Relaxed crystal structures

Mn4FeSb4As (C2/c), relaxed in r2SCAN:
{"group": "C2/c", "cell": {"a": 12.024, "b": 7.026, "c": 9.95, "beta": 105.34}, "sites": [["Fe", "4a", 0, 0, 0], ["Mn", "8f", 0.1884, 0.0108, 0.3965], ["Mn", "8f", 0.4005, 0.0246, 0.7979], ["Sb", "8f", 0.1013, 0.334, 0.9483], ["Sb", "8f", 0.3078, 0.3266, 0.3492], ["As", "4e", 0, 0.1623, 0.25]]}

Mn4FeGeSb2 (C2221), relaxed in r2SCAN:
{"group": "C222_1", "cell": {"a": 14.348, "b": 7.402, "c": 5.155}, "sites": [["Fe", "4a", 0.3517, 0, 0], ["Mn", "4a", 0.65, 0, 0], ["Mn", "4b", 0, 0.2374, 0.25], ["Mn", "8c", 0.0994, 0.8672, 0.2595], ["Ge", "4b", 0, 0.5933, 0.25], ["Sb", "8c", 0.3057, 0.6818, 0.255]]}

Co2FeSb (Fm-3m), relaxed in r2SCAN:
{"group": "Fm-3m", "cell": {"a": 5.99}, "sites": [["Fe", "4a", 0, 0, 0], ["Sb", "4b", 0.5, 0.5, 0.5], ["Co", "8c", 0.25, 0.25, 0.25]]}

Mn4FeSb5 (P63/mmc), relaxed in r2SCAN:
{"group": "P6_3/mmc", "cell": {"a": 4.154, "c": 28.365}, "sites": [["Fe", "2a", 0, 0, 0], ["Mn", "4e", 0, 0, 0.0965], ["Mn", "4e", 0, 0, 0.1989], ["Sb", "4f", "1/3", "2/3", 0.0452], ["Sb", "4f", "2/3", "1/3", 0.1476], ["Sb", "2c", "1/3", "2/3", 0.25]]}

Mn4FeSb5 (C2/m), relaxed in r2SCAN:
{"group": "C2/m", "cell": {"a": 13.393, "b": 4.16, "c": 15.35, "beta": 100.65}, "sites": [["Fe", "2a", 0, 0, 0], ["Fe", "2c", 0, 0, 0.5], ["Mn", "4i", 0.1938, 0, 0.0976], ["Mn", "4i", 0.3985, 0, 0.2008], ["Mn", "4i", 0.6009, 0, 0.2985], ["Mn", "4i", 0.8043, 0, 0.404], ["Sb", "4i", 0.1662, 0, 0.9155], ["Sb", "4i", 0.5606, 0, 0.112], ["Sb", "4i", 0.9683, 0, 0.318], ["Sb", "4i", 0.3725, 0, 0.5183], ["Sb", "4i", 0.7667, 0, 0.7156]]}
